Relaxed point defects in Sc2C3N6 (R-3c)

Each is one defect in a periodic cell, named by the atoms that it adds and removes. Nearby atoms may have rearranged, and its site needn't be the most stable one. Unless it was free, the lattice is the bulk crystal's, which may come from another functional.

One interstitial Mg atom (C18MgN36Sc12, net moment 2 μB), relaxed in r2SCAN with the lattice free:
67
Lattice="0.0014 -10.2178 0.0056 -8.8589 5.1102 0.0053 17.7264 -6.8092 -9.687" pbc="T T T"
Sc 14.778 -8.493 -9.656
Sc 11.829 -3.512 -9.657
Sc 8.857 -8.63 -9.644
N 12.745 -11.987 -8.556
N 12.992 -8.871 -8.474
N 6.889 -8.597 -8.549
N 9.473 -6.884 -8.462
N 15.465 -6.848 -8.467
N 6.914 -5.101 -8.546
N 13.001 -4.907 -8.499
N 10.017 -10.017 -8.442
N 10.031 -3.759 -8.442
C 12.869 -11.849 -7.331
C 10.004 -10.327 -7.261
C 12.712 -8.714 -7.297
C 6.703 -8.585 -7.332
C 9.763 -6.733 -7.287
C 6.974 -5.305 -7.324
C 12.977 -5.222 -7.329
C 9.75 -3.605 -7.264
C 6.866 -1.6 -7.286
N 7.111 -11.642 -6.091
N 10.035 -10.64 -6.086
N 6.493 -8.588 -6.136
N 4.125 -6.574 -6.132
N 10.026 -6.543 -6.111
N 7.069 -5.508 -6.135
N 3.552 -3.487 -6.116
N 9.448 -3.484 -6.09
N 4.144 -0.429 -6.136
Sc 8.853 -12.01 -4.863
Sc 5.9 -10.312 -4.886
Sc 5.902 -6.878 -4.858
Sc 2.952 -1.766 -4.919
Sc 2.958 -5.18 -4.822
Sc 0.004 -0.064 -4.788
N 4.733 -11.664 -3.593
N -0.593 -8.591 -3.576
N 5.312 -8.601 -3.585
N 1.778 -6.538 -3.601
N -1.19 -5.5 -3.569
N 4.723 -5.535 -3.626
N 2.366 -3.473 -3.627
N -1.184 -1.449 -3.603
N 1.781 -0.415 -3.601
C 2.077 -3.352 -2.451
C 2.052 -10.445 -2.419
C -0.893 -8.466 -2.391
C 1.803 -6.846 -2.424
C -4.025 -6.737 -2.392
C -1.059 -5.33 -2.378
C -3.75 -3.461 -2.386
C -1.148 -1.752 -2.42
C -3.897 -0.226 -2.434
N 1.807 -3.198 -1.27
N -3.645 -0.066 -1.258
N -1.172 -8.304 -1.221
N 1.787 -7.152 -1.243
N -3.947 -6.912 -1.174
N -6.513 -5.186 -1.24
N -0.912 -5.185 -1.156
N -3.948 -3.394 -1.164
N -1.159 -2.06 -1.24
Sc 0.019 -3.463 -0.057
Mg -2.964 1.596 -0.092
Sc -2.958 -5.167 -0.027
Sc -5.917 -3.453 -0.049
